Relaxed structures: P42/nmc ZrO2(100) on P2/c InTaO4(110)

2 cells of ZrO2(100) on 1 of InTaO4(110), with [001] along [001]; the film is strained by +4.9% and −0.9% in the plane and −2.1% along its normal. The learned potential PET-MAD placed the film on the substrate, for up to three pairs of terminations. DFT then relaxed up to 6 Å on each side of the interface, with the rest of the substrate held and the rest of the film rigid, and the same atoms of each slab alone.

The strained slab of P42/nmc ZrO2(100) alone (44 O and 22 Zr atoms), relaxed in r2SCAN+rVV10:
66
Lattice="5.1621 0 0 -0.1122 7.5374 0 0 0 30.72" pbc="T T F"
O 2.503 0.405 6.528
O 4.801 4.699 6.514
O 0.002 1.022 6.631
O 2.089 4.706 6.558
Zr 0.716 2.97 6.806
Zr 0.901 6.563 6.834
Zr 3.574 0.87 8.14
Zr 3.402 4.707 8.112
O 2.061 2.692 8.232
O 4.584 6.571 8.326
O 4.59 2.88 8.362
O 2.025 6.411 8.474
O 2.674 0.853 10.064
O 0.096 0.954 10.139
O 2.725 4.44 10.057
Zr 1.059 2.88 10.155
O 0.161 4.718 10.234
Zr 0.927 6.687 10.201
Zr 3.734 0.867 11.856
O 2.122 2.784 11.856
O 4.679 2.777 11.857
Zr 3.678 4.636 11.856
O 4.623 6.546 11.857
O 2.066 6.553 11.856
O 0.12 0.894 13.616
O 2.678 0.871 13.616
Zr 1.068 2.807 13.617
O 2.622 4.64 13.616
O 0.064 4.663 13.616
Zr 1.012 6.576 13.617
Zr 3.734 0.867 15.375
O 2.122 2.784 15.375
O 4.679 2.777 15.376
Zr 3.678 4.636 15.375
O 4.623 6.546 15.376
O 2.066 6.553 15.375
O 0.12 0.894 17.134
O 2.678 0.871 17.135
Zr 1.068 2.807 17.136
O 2.622 4.64 17.135
O 0.064 4.663 17.134
Zr 1.012 6.576 17.136
Zr 3.734 0.867 18.894
O 2.122 2.784 18.894
O 4.679 2.777 18.894
Zr 3.678 4.636 18.894
O 4.623 6.546 18.894
O 2.066 6.553 18.894
O 0.147 0.995 20.593
Zr 1.022 2.953 20.578
O 0.091 4.764 20.593
Zr 0.966 6.722 20.578
O 2.753 0.692 20.692
O 2.697 4.461 20.692
O 2.006 2.528 22.363
O 4.607 2.934 22.423
O 1.95 6.297 22.363
O 4.551 6.702 22.423
Zr 3.617 1.02 22.583
Zr 3.561 4.789 22.583
Zr 0.911 3.018 23.936
Zr 0.855 6.787 23.936
O 2.55 0.513 24.209
O 0.034 1.093 24.16
O 2.494 4.282 24.209
O -0.022 4.862 24.16
